Relaxed crystal structures

In2ZrBr6 (P4/mnc), relaxed in r2SCAN:
{"group": "P4/mnc", "cell": {"a": 7.334, "c": 11.019}, "sites": [["In", "4d", 0, 0.5, 0.25], ["Zr", "2a", 0, 0, 0], ["Br", "4e", 0, 0, 0.2399], ["Br", "8h", 0.1887, 0.3046, 0]]}

Cs2PdBr6 (Fm-3m), relaxed in r2SCAN:
{"group": "Fm-3m", "cell": {"a": 10.77}, "sites": [["Cs", "8c", 0.25, 0.25, 0.25], ["Pd", "4a", 0, 0, 0], ["Br", "24e", 0.2318, 0, 0]]}

Cs2SbBr6 (Fm-3m), relaxed in r2SCAN:
{"group": "Fm-3m", "cell": {"a": 10.976}, "sites": [["Cs", "8c", 0.25, 0.25, 0.25], ["Sb", "4a", 0, 0, 0], ["Br", "24e", 0.2458, 0, 0]]}

Ag2PdBr6 (P-31c), relaxed in r2SCAN:
{"group": "P-31c", "cell": {"a": 6.812, "c": 11.942}, "sites": [["Ag", "2b", 0, 0, 0], ["Ag", "2c", "1/3", "2/3", 0.25], ["Pd", "2d", "2/3", "1/3", 0.25], ["Br", "12i", 0.3634, 0.3291, 0.1275]]}

Ag2PdBr6 (C2), relaxed in r2SCAN:
{"group": "C2", "cell": {"a": 7.106, "b": 11.476, "c": 6.627, "beta": 111.14}, "sites": [["Pd", "2a", 0, 0, 0], ["Ag", "2a", 0, 0.3371, 0], ["Ag", "2b", 0, 0.8196, 0.5], ["Br", "4c", 0.7759, 0.0033, 0.2148], ["Br", "4c", 0.218, 0.1539, 0.2508], ["Br", "4c", 0.216, 0.8427, 0.2456]]}

Cu2PdBr6 (P-3), relaxed in r2SCAN:
{"group": "P-3", "cell": {"a": 6.593, "c": 6.493}, "sites": [["Pd", "1a", 0, 0, 0], ["Cu", "2d", "1/3", "2/3", 0.1858], ["Br", "6g", 0.316, 0.0084, 0.2278]]}

Ag2PdBr6 (Fddd), relaxed in r2SCAN:
{"group": "Fddd", "origin": 1, "cell": {"a": 7.765, "b": 23.123, "c": 10.905}, "sites": [["Pd", "8a", 0, 0, 0], ["Ag", "16f", 0, 0.3387, 0], ["Br", "16g", 0, 0, 0.2272], ["Br", "32h", 0.2341, 0.9214, 0.0044]]}
